Relaxed structures from a DFT study of MoF6 adsorbed on bare CoSi2(111), ending in a Si-Co-Si trilayer

They can include metastable forms and reference structures, such as a clean host or a free molecule. Learned potentials proposed many of the starting structures, and made any amorphous part.

A slab (Co27F6MoSi54), relaxed in rev-vdW-DF2 with the first 27 atoms held:
88
Lattice="11.3464 0 0 -5.6732 9.8263 0 0 0 29.2262" pbc="T T F"
Si 0 0 5.039
Si 3.782 0 5.039
Si 7.564 0 5.039
Si -1.891 3.275 5.039
Si 1.891 3.275 5.039
Si 5.673 3.275 5.039
Si -3.782 6.551 5.039
Si 0 6.551 5.039
Si 3.782 6.551 5.039
Co 0 2.184 5.811
Co 3.782 2.184 5.811
Co 7.565 2.184 5.811
Co -1.891 5.459 5.811
Co 1.891 5.459 5.811
Co 5.673 5.459 5.811
Co -3.782 8.735 5.811
Co 0 8.735 5.811
Co 3.782 8.735 5.811
Si 1.891 1.091 6.583
Si 5.673 1.091 6.583
Si 9.455 1.091 6.583
Si 0 4.367 6.583
Si 3.782 4.367 6.583
Si 7.564 4.367 6.583
Si -1.891 7.642 6.583
Si 1.891 7.642 6.583
Si 5.673 7.642 6.583
Si 0.005 2.196 8.11
Si 3.789 2.177 8.112
Si 7.556 2.179 8.098
Si -1.891 5.474 8.085
Si 1.892 5.471 8.11
Si 5.662 5.46 8.11
Si -3.747 8.711 8.096
Si 0.007 8.74 8.074
Si 3.765 8.715 8.105
Co 1.891 1.062 8.895
Co 5.686 1.074 8.902
Co 9.456 1.083 8.894
Co 7.572 4.379 8.887
Co -1.845 7.63 8.919
Co 5.687 7.646 8.877
Co 1.863 7.651 8.945
Co -0.02 4.399 8.955
Co 3.778 4.369 9.021
Si 1.865 3.245 9.614
Si 5.689 3.259 9.641
Si 9.439 3.255 9.579
Si 5.663 9.823 9.63
Si 7.577 0.012 9.714
Si -3.763 6.565 9.661
Si 0.006 6.565 9.741
Si 3.79 6.585 9.653
Si -1.881 9.811 9.689
Si 1.915 1.122 11.206
Si 5.677 1.139 11.183
Si 9.46 1.093 11.21
Si 7.497 4.364 11.174
Si -1.813 7.627 11.234
Si 5.668 7.622 11.171
Si 1.88 7.652 11.243
Si 0.032 4.41 11.275
Co -1.892 3.307 11.84
Co 2.091 3.393 11.88
Co -5.666 9.821 11.909
Co 7.578 0.013 12.04
Co 5.51 3.382 11.96
Co 3.795 6.403 11.961
Co -3.716 6.582 11.952
Co -1.88 9.787 11.993
Co -0.037 6.595 12.474
Si 3.783 2.032 12.634
Si 0.113 2.245 12.591
Si 7.486 2.257 12.579
Si 1.845 5.512 12.553
Si 5.832 5.569 12.642
Si 3.81 8.645 12.613
Si -3.782 8.736 12.634
Si 0.003 8.869 12.743
Si -1.995 5.397 12.755
Si 3.818 4.365 13.269
F 0.079 2.264 14.21
F -1.913 5.256 14.491
Mo -0.137 6.537 14.717
F 3.808 4.38 14.886
F 0.564 4.915 15.263
F 1.324 7.52 15.316
F -1.483 7.689 15.26

A slab (Co27F6MoSi54), relaxed in vdW-DF2 with the first 27 atoms held:
88
Lattice="11.6053 0 0 -5.8027 10.0505 0 0 0 29.8932" pbc="T T F"
Si 0 0 5.154
Si 3.869 0 5.154
Si 7.737 0 5.154
Si -1.934 3.35 5.154
Si 1.934 3.35 5.154
Si 5.802 3.35 5.154
Si -3.869 6.7 5.154
Si 0 6.7 5.154
Si 3.869 6.7 5.154
Co 0 2.234 5.944
Co 3.869 2.234 5.944
Co 7.737 2.234 5.944
Co -1.934 5.584 5.944
Co 1.934 5.584 5.944
Co 5.802 5.584 5.944
Co -3.869 8.934 5.944
Co 0 8.934 5.944
Co 3.869 8.934 5.944
Si 1.934 1.116 6.733
Si 5.802 1.116 6.733
Si 9.671 1.116 6.733
Si 0 4.466 6.733
Si 3.869 4.466 6.733
Si 7.737 4.466 6.733
Si -1.934 7.817 6.733
Si 1.934 7.817 6.733
Si 5.802 7.817 6.733
Si 0.013 2.248 8.302
Si 3.877 2.216 8.294
Si 7.725 2.235 8.284
Si -1.938 5.599 8.267
Si 1.928 5.598 8.289
Si 5.801 5.59 8.29
Si -3.829 8.907 8.281
Si 0.005 8.942 8.254
Si 3.856 8.9 8.293
Co 1.938 1.081 9.104
Co 5.819 1.1 9.112
Co 9.672 1.102 9.092
Co 7.744 4.482 9.098
Co -1.891 7.807 9.134
Co 5.825 7.818 9.081
Co -0.025 4.498 9.173
Co 3.865 4.468 9.162
Co 1.906 7.826 9.16
Si 1.92 3.32 9.835
Si 9.649 3.315 9.781
Si 5.788 10.046 9.842
Si 7.754 0.015 9.942
Si 5.808 3.342 9.878
Si -3.853 6.714 9.899
Si 0.005 6.718 9.932
Si 3.887 6.725 9.878
Si -1.92 10.038 9.927
Si 5.815 1.182 11.449
Si 7.649 4.449 11.443
Si 5.797 7.794 11.436
Si 9.669 1.118 11.474
Si 1.973 1.156 11.478
Si -1.828 7.797 11.522
Si 1.923 7.824 11.521
Si 0.051 4.526 11.561
Co -1.928 3.398 12.091
Co 2.118 3.461 12.158
Co 3.882 6.584 12.243
Co -3.789 6.73 12.243
Co -5.785 10.048 12.165
Co 7.745 0.012 12.313
Co 5.66 3.444 12.256
Co -1.913 10.015 12.282
Si 1.895 5.643 12.844
Si 0.101 2.288 12.866
Si 7.678 2.302 12.914
Co -0.031 6.747 12.879
Si -3.865 8.938 12.948
Si 3.905 8.868 12.941
Si 3.866 2.082 12.955
Si 5.966 5.703 12.955
Si -2.038 5.515 13.081
Si 0.006 9.071 13.057
Si 3.909 4.469 13.527
F 0.074 2.304 14.503
F -1.995 5.341 14.831
F 3.888 4.492 15.162
Mo -0.159 6.643 15.159
F 0.538 4.968 15.664
F -1.538 7.83 15.669
F 1.319 7.664 15.768
